Relaxed structures: RbLiWO4

A uniaxial stress strained RbLiWO4 along [001]. Positive strain is tensile. Indices refer to the conventional cell of the ordered crystal (I-4). The atoms and the rest of the lattice relaxed, so that the only stress is the imposed one.

RbLiWO4 (I-4), relaxed in LDA (GPAW):
{"group": "I-4", "cell": {"a": 5.666, "c": 7.463}, "sites": [["Li", "2d", 0, 0.5, 0.75], ["O", "8g", 0.12, 0.7763, 0.636], ["Rb", "2a", 0, 0, 0], ["W", "2b", 0, 0, 0.5]]}

RbLiWO4 (I-4), relaxed in r2SCAN0 (our DFT code):
{"group": "I-4", "cell": {"a": 5.748, "c": 7.821}, "sites": [["Li", "2d", 0, 0.5, 0.75], ["O", "8g", 0.1028, 0.7708, 0.6297], ["Rb", "2a", 0, 0, 0], ["W", "2b", 0, 0, 0.5]]}

RbLiWO4 (I-4), -1.2% uniaxial strain along [001], relaxed in HSE06 (our DFT code):
{"group": "I-4", "cell": {"a": 5.807, "c": 7.93}, "sites": [["Li", "2d", 0, 0.5, 0.75], ["O", "8g", 0.0977, 0.7701, 0.6281], ["Rb", "2a", 0, 0, 0], ["W", "2b", 0, 0, 0.5]]}

RbLiWO4 (I-4), -1.2% uniaxial strain along [001], relaxed in PBEsol (our DFT code):
{"group": "I-4", "cell": {"a": 5.778, "c": 7.731}, "sites": [["Li", "2d", 0, 0.5, 0.75], ["O", "8g", 0.1087, 0.7722, 0.6324], ["Rb", "2a", 0, 0, 0], ["W", "2b", 0, 0, 0.5]]}

RbLiWO4 (I-4), -1.2% uniaxial strain along [001], relaxed in r2SCAN (our DFT code):
{"group": "I-4", "cell": {"a": 5.789, "c": 7.734}, "sites": [["Li", "2d", 0, 0.5, 0.75], ["O", "8g", 0.1065, 0.7723, 0.6323], ["Rb", "2a", 0, 0, 0], ["W", "2b", 0, 0, 0.5]]}

RbLiWO4 (I-4), -1.2% uniaxial strain along [001], relaxed in LDA (GPAW):
{"group": "I-4", "cell": {"a": 5.677, "c": 7.372}, "sites": [["Li", "2d", 0, 0.5, 0.75], ["O", "8g", 0.1216, 0.7776, 0.6377], ["Rb", "2a", 0, 0, 0], ["W", "2b", 0, 0, 0.5]]}

RbLiWO4 (I-4), -1.2% uniaxial strain along [001], relaxed in r2SCAN0 (our DFT code):
{"group": "I-4", "cell": {"a": 5.763, "c": 7.724}, "sites": [["Li", "2d", 0, 0.5, 0.75], ["O", "8g", 0.1044, 0.7722, 0.6313], ["Rb", "2a", 0, 0, 0], ["W", "2b", 0, 0, 0.5]]}

RbLiWO4 (I-4), -2.4% uniaxial strain along [001], relaxed in HSE06 (our DFT code):
{"group": "I-4", "cell": {"a": 5.824, "c": 7.833}, "sites": [["Li", "2d", 0, 0.5, 0.75], ["O", "8g", 0.0991, 0.7714, 0.6297], ["Rb", "2a", 0, 0, 0], ["W", "2b", 0, 0, 0.5]]}

RbLiWO4 (I-4), -2.4% uniaxial strain along [001], relaxed in PBEsol (our DFT code):
{"group": "I-4", "cell": {"a": 5.793, "c": 7.638}, "sites": [["Li", "2d", 0, 0.5, 0.75], ["O", "8g", 0.1101, 0.7736, 0.6341], ["Rb", "2a", 0, 0, 0], ["W", "2b", 0, 0, 0.5]]}

RbLiWO4 (I-4), -2.4% uniaxial strain along [001], relaxed in r2SCAN (our DFT code):
{"group": "I-4", "cell": {"a": 5.803, "c": 7.64}, "sites": [["Li", "2d", 0, 0.5, 0.75], ["O", "8g", 0.1081, 0.7737, 0.6339], ["Rb", "2a", 0, 0, 0], ["W", "2b", 0, 0, 0.5]]}

RbLiWO4 (I-4), -2.4% uniaxial strain along [001], relaxed in LDA (GPAW):
{"group": "I-4", "cell": {"a": 5.689, "c": 7.282}, "sites": [["Li", "2d", 0, 0.5, 0.75], ["O", "8g", 0.1227, 0.7789, 0.6393], ["Rb", "2a", 0, 0, 0], ["W", "2b", 0, 0, 0.5]]}

RbLiWO4 (I-4), -2.4% uniaxial strain along [001], relaxed in r2SCAN0 (our DFT code):
{"group": "I-4", "cell": {"a": 5.777, "c": 7.631}, "sites": [["Li", "2d", 0, 0.5, 0.75], ["O", "8g", 0.1059, 0.7736, 0.6329], ["Rb", "2a", 0, 0, 0], ["W", "2b", 0, 0, 0.5]]}

RbLiWO4 (I-4), -3.6% uniaxial strain along [001], relaxed in HSE06 (our DFT code):
{"group": "I-4", "cell": {"a": 5.84, "c": 7.737}, "sites": [["Li", "2d", 0, 0.5, 0.75], ["O", "8g", 0.1005, 0.7729, 0.6314], ["Rb", "2a", 0, 0, 0], ["W", "2b", 0, 0, 0.5]]}

RbLiWO4 (I-4), -3.6% uniaxial strain along [001], relaxed in PBEsol (our DFT code):
{"group": "I-4", "cell": {"a": 5.808, "c": 7.544}, "sites": [["Li", "2d", 0, 0.5, 0.75], ["O", "8g", 0.1113, 0.7749, 0.6357], ["Rb", "2a", 0, 0, 0], ["W", "2b", 0, 0, 0.5]]}

RbLiWO4 (I-4), -3.6% uniaxial strain along [001], relaxed in r2SCAN (our DFT code):
{"group": "I-4", "cell": {"a": 5.817, "c": 7.546}, "sites": [["Li", "2d", 0, 0.5, 0.75], ["O", "8g", 0.1095, 0.775, 0.6355], ["Rb", "2a", 0, 0, 0], ["W", "2b", 0, 0, 0.5]]}

RbLiWO4 (I-4), -3.6% uniaxial strain along [001], relaxed in LDA (GPAW):
{"group": "I-4", "cell": {"a": 5.702, "c": 7.193}, "sites": [["Li", "2d", 0, 0.5, 0.75], ["O", "8g", 0.1238, 0.7801, 0.6409], ["Rb", "2a", 0, 0, 0], ["W", "2b", 0, 0, 0.5]]}

RbLiWO4 (I-4), -3.6% uniaxial strain along [001], relaxed in r2SCAN0 (our DFT code):
{"group": "I-4", "cell": {"a": 5.791, "c": 7.537}, "sites": [["Li", "2d", 0, 0.5, 0.75], ["O", "8g", 0.1074, 0.7749, 0.6345], ["Rb", "2a", 0, 0, 0], ["W", "2b", 0, 0, 0.5]]}

RbLiWO4 (I-4), -3.6% uniaxial strain along [001], other dimensions held, relaxed in HSE06 (our DFT code):
{"group": "I-4", "cell": {"a": 5.79, "c": 7.737}, "sites": [["Li", "2d", 0, 0.5, 0.75], ["O", "8g", 0.1046, 0.7726, 0.6314], ["Rb", "2a", 0, 0, 0], ["W", "2b", 0, 0, 0.5]]}

RbLiWO4 (I-4), -3.6% uniaxial strain along [001], other dimensions held, relaxed in PBEsol (our DFT code):
{"group": "I-4", "cell": {"a": 5.763, "c": 7.544}, "sites": [["Li", "2d", 0, 0.5, 0.75], ["O", "8g", 0.1148, 0.7747, 0.6358], ["Rb", "2a", 0, 0, 0], ["W", "2b", 0, 0, 0.5]]}

RbLiWO4 (I-4), -3.6% uniaxial strain along [001], other dimensions held, relaxed in r2SCAN (our DFT code):
{"group": "I-4", "cell": {"a": 5.775, "c": 7.546}, "sites": [["Li", "2d", 0, 0.5, 0.75], ["O", "8g", 0.1127, 0.7748, 0.6356], ["Rb", "2a", 0, 0, 0], ["W", "2b", 0, 0, 0.5]]}

RbLiWO4 (I-4), -3.6% uniaxial strain along [001], other dimensions held, relaxed in LDA (GPAW):
{"group": "I-4", "cell": {"a": 5.666, "c": 7.193}, "sites": [["Li", "2d", 0, 0.5, 0.75], ["O", "8g", 0.1267, 0.7801, 0.6411], ["Rb", "2a", 0, 0, 0], ["W", "2b", 0, 0, 0.5]]}

RbLiWO4 (I-4), -3.6% uniaxial strain along [001], other dimensions held, relaxed in r2SCAN0 (our DFT code):
{"group": "I-4", "cell": {"a": 5.749, "c": 7.537}, "sites": [["Li", "2d", 0, 0.5, 0.75], ["O", "8g", 0.1106, 0.7747, 0.6346], ["Rb", "2a", 0, 0, 0], ["W", "2b", 0, 0, 0.5]]}
